Relaxed surfaces of Pr4Th6H6Se15 (P-6)

Miller indices refer to the conventional cell with roughly a = 19.5 Å, c = 4.2 Å. A slab's termination, or an adsorbate's site, needn't be the most stable one. Unless it was free, the lattice is the bulk crystal's, which may come from another functional.

A (10-10) slab (12 H, 8 Pr, 30 Se and 12 Th atoms), relaxed in r2SCAN with the first 35 atoms held:
62
Lattice="4.1745 0 0 0 19.5382 0 0 0 32.9172" pbc="T T F"
Se 2.087 1.75 12.123
H 0 15.176 12.15
Th 2.087 8.512 12.302
Pr 0 4.006 12.94
Se 2.087 17.336 12.905
Se 0 10.62 13.442
Se 2.087 13.577 13.491
Pr 0 0 13.655
Se 0 6.941 14.006
Th 0 15.534 14.409
H 0 2.158 14.488
H 2.087 9.023 14.737
H 0 17.738 15.107
Se 2.087 4.168 15.211
Th 2.087 11.188 15.475
Se 2.087 0.452 15.936
Pr 2.087 7.158 16.162
Se 0 13.16 16.401
Se 2.087 16.106 16.486
Th 0 2.655 16.746
Se 0 9.4 17.003
Pr 0 18.154 17.482
Se 0 5.567 17.805
H 2.087 11.519 17.774
H 0 0.878 18.185
H 2.087 7.577 18.54
Pr 2.087 13.787 18.6
Se 2.087 2.839 18.898
Pr 2.087 9.769 19.295
Se 0 15.764 19.49
Se 2.087 18.73 19.557
Th 2.087 5.751 19.976
Se 0 11.939 20.121
Th 0 1.17 20.652
Se 0 7.969 20.761
Se 2.087 6.435 7.624
Se 2.087 2.914 8.548
Th 0 5.402 9.142
Se 2.087 18.73 9.199
Th 0 1.329 9.837
Se 2.087 14.784 9.925
Se 0 8.207 10.378
Se 2.087 11.169 10.506
Pr 0 16.934 10.547
H 0 3.451 10.664
Th 0 12.964 11.249
Se 2.087 5.528 11.441
H 0 19.139 11.393
H 2.087 14.098 20.912
Se 0 4.264 21.458
H 2.087 10.244 21.55
Th 2.087 16.391 21.631
H 2.087 6.235 22.191
Th 2.087 12.353 22.418
Se 2.087 1.612 22.54
Se 0 18.129 22.51
Se 0 14.451 23.023
Pr 2.087 8.387 23.114
Se 0 10.725 23.747
Th 2.087 4.423 23.867
Se 0 6.771 24.412
Se 0 3.265 25.294

A (12-31) slab (36 H, 24 Pr, 90 Se and 36 Th atoms), relaxed in r2SCAN with the first 81 atoms held:
186
Lattice="19.9791 0 0 -7.809 19.7602 0 0 0 27.9536" pbc="T T F"
H 10.022 10.538 11.808
Th 15.663 8.029 11.914
H 0.886 10.092 11.865
Th -6.144 17.007 11.94
H -0.791 18.952 11.924
Se 7.656 19.657 11.883
Se 5.537 12.136 11.964
Se 11.582 0.957 12.213
Se 18.078 2.267 12.295
Pr 11.734 9.047 12.281
Se 1.739 13.026 12.375
Se 7.809 1.966 12.546
Se -0.28 5.397 12.495
Se -3.7 10.923 12.508
Th 6.533 14.907 12.537
Se 14.394 3.289 12.598
Pr 7.804 10.075 12.641
Se -5.404 19.67 12.642
Se -1.896 14.047 12.665
Se 4.139 3.026 12.823
Se 12.531 12.024 12.779
Se 10.505 4.326 12.942
Pr 2.617 15.985 12.863
Se 8.854 12.945 13.141
H 15.229 6.156 13.152
Th 0.6 8.011 13.191
Pr -1.301 17.029 13.211
Se 6.757 5.356 13.256
H 4.377 14.547 13.291
H 13.336 14.977 13.289
H 11.302 7.145 13.536
Se 8.882 16.536 13.461
Th 17.042 4.535 13.678
Se 2.985 6.257 13.654
Pr -4.82 13.556 13.692
H 0.506 15.504 13.68
Se 5.206 17.443 13.83
H 7.509 8.115 13.897
Th 9.987 19.504 13.887
Pr 13.11 5.617 14.006
Se 2.971 9.789 14.02
Th 11.219 14.579 14.057
Se 1.341 18.54 14.133
Se -2.436 7.633 14.176
Pr 13.862 0.715 14.283
Se -0.596 10.747 14.332
Se -4.171 16.433 14.287
Th 9.192 6.639 14.367
Se -2.341 19.562 14.435
Se 13.931 8.651 14.464
Th 9.979 1.771 14.615
Pr 3.97 12.558 14.593
Th 5.197 7.706 14.721
Se 12.21 17.313 14.654
Se 10.048 9.628 14.844
H 7.755 18.911 14.801
Th 0.02 13.625 14.935
Se 0.066 1.066 15.021
Th 5.944 2.787 15.008
H 14.75 11.565 14.994
H 11.648 0.251 15.115
Se 6.308 10.581 15.202
H 10.895 12.647 15.304
H 7.89 1.3 15.42
Se 16.338 2.006 15.379
Th -3.444 10.138 15.41
H 1.758 12.2 15.361
Th -5.272 19.116 15.436
Se 6.409 14.244 15.46
Se 12.454 3.065 15.709
Se -1.029 4.376 15.79
Pr 12.606 11.155 15.777
Se 2.611 15.134 15.871
Se 8.681 4.075 16.042
Se 0.592 7.505 15.991
Se -2.828 13.031 16.003
Th 7.405 17.015 16.032
Se 3.277 2.018 16.138
Se 15.267 5.397 16.093
Pr 8.677 12.184 16.137
Se -1.023 16.156 16.161
H 3.798 13.501 8.112
Se 18.166 3.454 8.45
Se 4.815 10.116 8.395
Se 7.373 17.939 8.533
Se 1.006 11.221 9.013
Se 13.711 1.64 9.061
Se -2.882 12.156 9.059
Th 5.6 12.72 9.19
Se 9.477 1.936 9.437
Pr 6.914 8.316 9.385
Se 8.205 10.906 9.512
Pr 1.937 13.876 9.544
Se 1.894 4.068 9.601
H 7.077 6.019 9.585
H 12.175 11.633 9.71
Se 5.725 3.146 9.812
Th -0.484 5.62 9.798
H 10.208 4.758 9.926
Se 8.018 14.411 9.899
H 3.585 12.425 10.006
Pr -2.273 14.893 9.982
H -0.401 13.542 10.131
Th 16.173 2.574 10.242
Pr 14.504 11.711 10.308
Se 1.928 7.551 10.432
Se 4.446 15.396 10.418
Pr 11.989 3.414 10.543
Se 0.493 16.544 10.629
Th 9.045 17.207 10.564
Pr 5.403 18.505 10.568
Se -1.567 8.577 10.739
Th 10.254 12.558 10.687
Se -3.277 17.631 10.723
Th 8.202 4.353 10.806
Se 16.606 5.487 10.758
Se -5.097 14.506 10.779
Pr 3.044 10.315 10.947
Se 11.391 15.189 11.04
Th 3.846 5.318 11.11
Se 13.13 6.705 11.141
H 13.963 9.574 11.141
Th -0.857 11.429 11.171
Th 1.342 19.486 11.21
H 6.918 16.808 11.321
H 3.048 17.984 11.339
Se 11.404 18.698 11.281
Se 9.155 7.627 11.408
Th 5.079 0.727 11.617
Se 5.377 8.37 11.704
Se 13.417 14.121 16.149
Se 5.027 5.132 16.391
Se 11.33 6.456 16.4
Pr 3.529 18.191 16.41
Th 1.463 10.131 16.561
Se 9.696 15.079 16.562
H -5.777 17.118 16.707
Pr -0.423 19.241 16.723
Se 7.48 7.485 16.764
H 16.13 8.134 16.763
Se 9.76 18.646 16.998
Th -2.115 6.517 17.099
H 5.328 16.531 17.146
Se 6.059 19.392 17.14
H 12.127 9.107 17.238
Se 3.823 8.439 17.313
H 8.284 10.259 17.333
Pr -3.957 15.8 17.347
Se 9.975 0.816 17.43
Pr 13.867 7.624 17.444
Th 19.058 1.943 17.502
Se 3.669 11.865 17.573
Th 12.114 16.729 17.564
H 1.304 17.533 17.689
Se 6.382 1.933 17.84
Pr 14.662 3.073 17.804
Se -1.568 9.64 17.832
Se 0.237 12.674 17.796
Se -3.236 18.643 17.848
Se 14.822 10.65 17.855
Th 9.827 8.724 18.005
Pr 4.858 14.382 17.99
Th 10.899 4.006 18.134
Th 6.126 10.094 18.086
Se 10.901 11.557 18.196
Se -6.776 19.461 18.162
H -4.389 13.649 18.275
Th 0.636 15.416 18.34
Th 6.987 4.745 18.509
H 11.793 14.773 18.559
H 12.588 2.619 18.668
Se 7.077 12.787 18.718
Th 3.54 1.722 18.833
Se 17.291 4.129 18.838
Th -2.739 12.297 18.768
H 8.834 3.487 18.854
Se 1.093 3.153 19.015
Pr 13.42 13.258 19.004
H 2.836 15.327 19.034
Se 13.337 5.386 19.199
Se 9.477 6.125 19.501
Se -5.855 15.994 19.541
Se -1.843 14.942 19.66
Se 7.919 9.284 20.027
H -4.459 12.527 20.144
Se 4.915 3.86 20.225

A (10-11) slab (36 H, 24 Pr, 90 Se and 36 Th atoms), relaxed in r2SCAN with the first 70 atoms held:
186
Lattice="19.5382 0 0 9.7691 17.4279 0 0 0 27.8219" pbc="T T F"
Se 14.023 15.638 11.691
Se 7.599 6.674 11.752
Se 11.569 6.053 11.906
Th 18.368 6.159 11.879
Th 11.026 14.765 11.906
Se 17.788 14.939 11.863
Se 15.264 5.35 12.079
Se 21.74 14.179 12.05
Se 25.499 13.61 12.191
Se 20.807 4.468 12.297
Se 5.126 3.919 12.432
H 10.515 12.401 12.489
Se 8.958 3.22 12.604
Se 15.37 11.94 12.603
Th 8.35 11.685 12.666
Se 12.935 2.53 12.775
Pr 12.38 11.017 12.831
Se 19.086 11.237 12.776
Se 16.702 1.833 12.947
Se 22.97 10.703 12.908
Th 4.295 0.904 13.176
H 8.019 9.453 13.217
Th 8.42 0.257 13.335
Pr 5.751 8.65 13.414
H 11.962 8.709 13.4
Se 16.699 8.361 13.486
H 16.054 16.889 13.532
Pr 22.161 16.973 13.511
Se 11.336 17.127 13.473
Se 20.346 7.721 13.644
Pr 9.769 7.976 13.581
Th 13.787 7.314 13.744
H 19.896 16.171 13.709
Th 26.183 16.364 13.661
H 23.901 15.413 13.896
H 5.449 6.391 13.972
H 9.327 5.766 14.126
Pr 15.532 14.646 14.085
Th 22.623 5.638 14.158
Se 8.918 14.158 14.205
Th 7.17 4.928 14.333
H 13.343 5.136 14.282
Se 12.597 13.611 14.341
Pr 19.538 13.952 14.256
Se 17.914 4.834 14.356
Th 23.543 13.219 14.437
Pr 11.176 4.26 14.498
H 17.38 13.143 14.456
H 21.339 12.542 14.604
Th 15.197 3.524 14.679
Se 2.894 2.698 14.883
Se 6.378 11.286 14.914
Th 16.883 10.951 14.997
Se 6.647 1.956 15.066
Se 10.138 10.701 15.058
Se 10.505 1.284 15.232
Pr 20.922 10.236 15.173
H 18.66 9.553 15.342
Se 13.971 9.922 15.251
Se 14.477 0.568 15.408
Se 28.037 17.395 15.557
Se 23.312 8.286 15.654
Se 14.023 16.637 15.744
Se 7.599 7.674 15.805
Th 18.368 7.159 15.932
Se 17.788 15.939 15.916
Se 11.569 7.053 15.959
Th 11.026 15.765 15.959
Se 15.264 6.35 16.132
Se 21.74 15.179 16.103
Se 20.633 3.712 7.547
Se 15.315 4.309 7.934
H 10.329 10.302 7.925
Se 25.758 12.727 7.99
Se 17.699 14.29 8.045
Th 18.202 4.994 8.115
Se 21.847 13.474 8.2
Se 16.243 0.235 8.428
Se 15.298 10.925 8.443
Se 8.746 2.105 8.514
Se 5.124 4.927 8.502
Se 12.792 1.436 8.705
H 12.055 7.419 8.843
H 7.995 8.555 8.753
Se 23.129 9.637 8.763
Th 8.251 10.954 8.792
H 7.875 5.892 9
Pr 12.594 10.214 8.979
Se 19.098 10.317 8.975
Se 11.606 15.721 9.002
H 15.796 16.033 9.251
Th 13.811 17.174 9.328
Se 20.151 6.701 9.442
Se 16.737 7.274 9.365
Th 18.096 16.716 9.418
Pr 5.58 7.7 9.452
H 19.954 15.451 9.541
Pr 22.231 16.025 9.549
Th 14.073 6.189 9.706
Pr 9.688 7.007 9.704
Th 26.254 15.222 9.72
Th 22.093 4.583 9.844
H 24.073 14.505 9.755
H 9.506 4.729 9.959
Pr 19.578 12.987 10.043
Pr 15.556 13.478 9.961
H 13.319 4.086 10.092
Th 23.533 12.206 10.119
Th 7.272 3.934 10.211
Se 9.038 13.215 10.163
Th 15.183 2.218 10.301
Se 12.583 12.632 10.333
Pr 11.164 3.032 10.441
Se 17.987 3.571 10.397
H 17.321 12.183 10.409
H 21.419 11.542 10.519
Se 2.804 1.744 10.686
Th 16.956 9.955 10.778
Se 6.422 10.282 10.861
Se 6.488 0.998 11.008
Pr 20.955 9.281 10.976
Se 10.126 9.724 10.995
Se 13.961 8.85 11.158
Se 10.478 0.246 11.256
H 18.651 8.442 11.314
Se 24.317 16.934 11.413
Se 28.119 16.446 11.454
Se 23.269 7.172 11.57
Se 5.041 4.951 16.348
Se 25.457 14.658 16.261
Se 20.702 5.428 16.461
H 10.526 13.508 16.546
Se 8.941 4.25 16.555
Se 12.984 3.475 16.742
Se 15.398 12.994 16.684
Se 19.099 12.217 16.834
Th 8.374 12.692 16.927
Se 22.917 11.66 16.976
Pr 12.358 11.92 17.016
Se 17.198 3.398 17.22
H 7.914 10.49 17.327
Th 8.497 1.473 17.419
Se 1.419 0.962 17.535
Th 4.372 2.214 17.505
Se 16.749 9.301 17.494
H 12.056 9.643 17.536
H 6.314 0.553 17.709
Pr 12.472 0.655 17.656
Se 20.184 8.646 17.731
Pr 5.768 9.683 17.686
Pr 9.745 8.931 17.8
H 5.271 7.328 18.035
H 19.797 17.109 18.018
Th 22.576 6.838 18.116
Th 13.796 8.211 18.079
Pr 15.311 15.777 18.103
Th 17.595 0.69 18.198
Pr 19.713 14.855 18.163
Th 6.989 5.871 18.318
H 13.315 5.87 18.33
H 9.186 6.474 18.258
Th 23.677 14.039 18.305
Pr 11.095 5.215 18.394
Se 12.628 14.626 18.436
Se 9.098 15.371 18.408
Th 15.008 4.351 18.635
Th 16.697 11.722 18.85
Se 10.13 11.636 18.867
H 22.019 15.71 18.946
H 21.428 13.363 19.04
H 17.374 14.218 18.997
Se 6.843 3.029 19.126
Pr 21.004 10.923 19.118
Se 10.625 2.328 19.239
Se 25.765 12.437 19.155
Se 14.893 1.326 19.296
Se 3.718 4.45 19.412
Se 14.153 10.878 19.52
Se 7.459 8.312 19.654
Se 11.566 7.675 19.808
Se 23.115 9.173 19.843
Th 11.302 16.816 19.793
Se 4.27 0.317 19.872
Se 15.597 6.713 19.887
H 18.807 11.638 19.921
Se 18.876 0.876 20.693

A (20-21) slab (36 H, 24 Pr, 90 Se and 36 Th atoms), relaxed in r2SCAN with the first 74 atoms held:
186
Lattice="19.5382 0 0 9.7691 18.8682 0 0 0 26.8184" pbc="T T F"
Se 10.505 1.648 11.328
H 8.019 11.04 11.349
Se 8.918 15.848 11.304
Pr 19.538 15.657 11.398
Se 20.807 5.974 11.521
Se 12.597 15.343 11.554
Se 14.477 0.987 11.655
Pr 5.751 10.299 11.715
H 11.962 10.353 11.688
Th 23.543 14.981 11.732
Se 5.126 5.467 11.772
Se 16.699 10.031 11.847
H 17.38 14.91 11.767
Se 18.268 0.431 11.929
Pr 9.769 9.676 12.022
H 21.339 14.355 12.041
Se 8.958 4.821 12.09
Se 20.346 9.441 12.138
Th 13.787 9.065 12.324
Se 14.023 18.6 12.274
Se 12.935 4.184 12.404
Se 25.916 13.195 12.613
Se 17.788 17.955 12.592
Se 16.702 3.54 12.722
H 5.449 8.212 12.745
Th 11.026 17.794 12.671
Th 16.883 12.886 12.766
Se 10.138 12.655 12.88
Se 21.74 17.253 12.938
H 9.327 7.635 13.029
Th 4.295 2.683 13.145
Th 22.623 7.516 13.088
Pr 20.922 12.225 13.092
Se 13.971 11.935 13.235
Se 25.499 16.727 13.198
H 13.343 7.053 13.317
Th 8.42 2.085 13.44
Th 7.17 6.861 13.411
H 18.66 11.595 13.403
Se 17.914 6.774 13.454
Se 1.567 1.569 13.695
Pr 11.176 6.244 13.716
H 10.515 15.61 13.749
H 6.285 1.35 13.803
Pr 12.391 1.427 13.765
Th 16.414 0.865 14.042
Se 23.312 10.425 13.98
Se 15.37 15.185 13.959
H 10.127 0.686 14.131
Th 15.197 5.564 14.051
Th 8.35 14.949 14.075
Se 7.599 9.859 14.26
Se 19.086 14.535 14.28
Se 2.894 4.801 14.427
Pr 12.38 14.332 14.38
Se 11.569 9.285 14.543
Th 18.368 9.383 14.494
Se 22.97 14.042 14.523
H 23.901 18.854 14.476
Se 6.647 4.116 14.766
Pr 15.532 18.146 14.825
Se 15.264 8.636 14.863
Se 28.456 17.695 15.048
Se 10.505 3.495 15.072
H 8.019 12.887 15.093
Pr 19.538 17.505 15.142
Se 20.807 7.821 15.265
Se 12.597 17.19 15.297
Se 14.477 2.834 15.398
H 11.962 12.2 15.432
Se 5.126 7.314 15.515
Pr 25.289 12.146 15.458
H 17.38 16.758 15.51
Th 23.543 16.828 15.476
H 12.203 7.034 7.835
H 22.082 11.6 7.838
Se 8.931 14.694 7.828
Se 16.854 8.458 7.918
Se 12.759 13.574 7.934
Se 24.681 18.298 8.037
Se 4.914 3.584 8.11
H 18.917 10.997 8.116
Pr 6.029 8.455 8.236
Se 8.881 2.83 8.327
Th 23.558 13.212 8.35
Se 14.046 17.139 8.33
Se 20.5 7.394 8.37
Se 16.455 1.155 8.577
Pr 10.056 7.957 8.558
Se 6.237 11.346 8.605
Se 12.89 2.35 8.68
Se 16.706 5.196 8.682
Th 14.411 7.166 8.73
H 5.445 6.303 8.819
Th 11.357 15.698 8.933
Se 17.899 16.47 9.023
H 9.42 5.752 9.08
Se 10.102 10.782 9.235
Th 16.946 10.999 9.197
Se 21.9 15.429 9.236
Pr 20.761 10.254 9.325
Th 4.147 0.84 9.522
Th 7.198 4.878 9.52
H 13.54 5.15 9.452
Th 3.178 5.595 9.481
Se 13.998 9.924 9.462
Se 25.487 14.879 9.478
Th 8.397 0.301 9.812
H 18.628 9.529 9.786
Se 11.213 18.573 9.849
Pr 11.12 4.266 9.933
H 10.594 13.755 10.042
Pr 22.294 18.517 9.991
H 15.966 18.578 9.97
Se 23.366 8.542 10.116
Th 8.433 13.122 10.145
Se 15.498 13.291 10.204
H 20.044 17.871 10.249
Th 15.039 3.508 10.258
Th 26.214 17.716 10.426
Th 18.381 7.383 10.479
Pr 12.436 12.411 10.516
Se 7.65 7.987 10.561
Se 2.658 2.99 10.742
Se 19.1 12.651 10.668
H 23.997 17.024 10.75
Se 22.909 12.134 10.8
Pr 15.547 16.285 10.801
Se 11.648 7.367 10.91
Se 6.571 2.307 11.082
Se 15.352 6.756 11.344
Se 16.639 11.836 15.63
Se 4.16 1.546 15.812
Se 18.266 2.564 15.752
Se 8.97 6.652 15.759
H 21.372 16.164 15.768
Se 20.148 11.3 15.929
Pr 9.712 11.474 15.864
Se 13.097 6.069 16.123
Th 13.671 10.963 16.218
Se 7.931 0.966 16.342
Se 26.013 15.109 16.417
Se 11.965 0.235 16.532
Th 1.199 0.992 16.465
Se 10.139 14.549 16.543
Th 16.733 14.772 16.49
H 5.187 9.861 16.72
H 9.262 9.266 16.815
Pr 21.14 14.002 16.827
Se 25.522 18.533 16.903
Th 4.39 4.901 17.007
Th 22.387 9.544 17.005
Th 7.071 8.66 17.1
H 13.395 8.809 17.125
Se 13.971 13.791 17.134
Th 8.54 4.097 17.223
Se 18.004 8.214 17.227
Pr 11.143 8.034 17.313
H 10.659 17.773 17.425
Pr 12.421 3.502 17.529
Th 15.278 7.653 17.617
Se 23.276 12.218 17.664
Th 28.026 16.887 17.682
Th 16.363 2.29 17.822
H 6.278 3.294 17.776
Se 7.485 11.346 17.803
H 17.968 13.285 17.823
Pr 12.294 16.081 17.889
Se 19.07 16.106 17.898
Se 15.217 17.146 17.878
H 10.247 2.743 17.985
Se 11.538 10.795 18.122
Th 18.128 10.951 18.121
Pr 5.445 1.198 18.219
Se 23.021 15.858 18.322
Se 22.831 7.065 18.442
H 14.124 2.155 18.48
Se 6.789 6.015 18.509
Se 2.876 2.542 18.623
Se 15.532 4.942 18.564
Se 18.655 0.678 18.812
Se 10.645 5.49 18.814
Se 15.339 10.231 18.814
Pr 21.13 17.698 18.819
H 10.254 16.285 19.009
Se 20.495 10.393 19.302
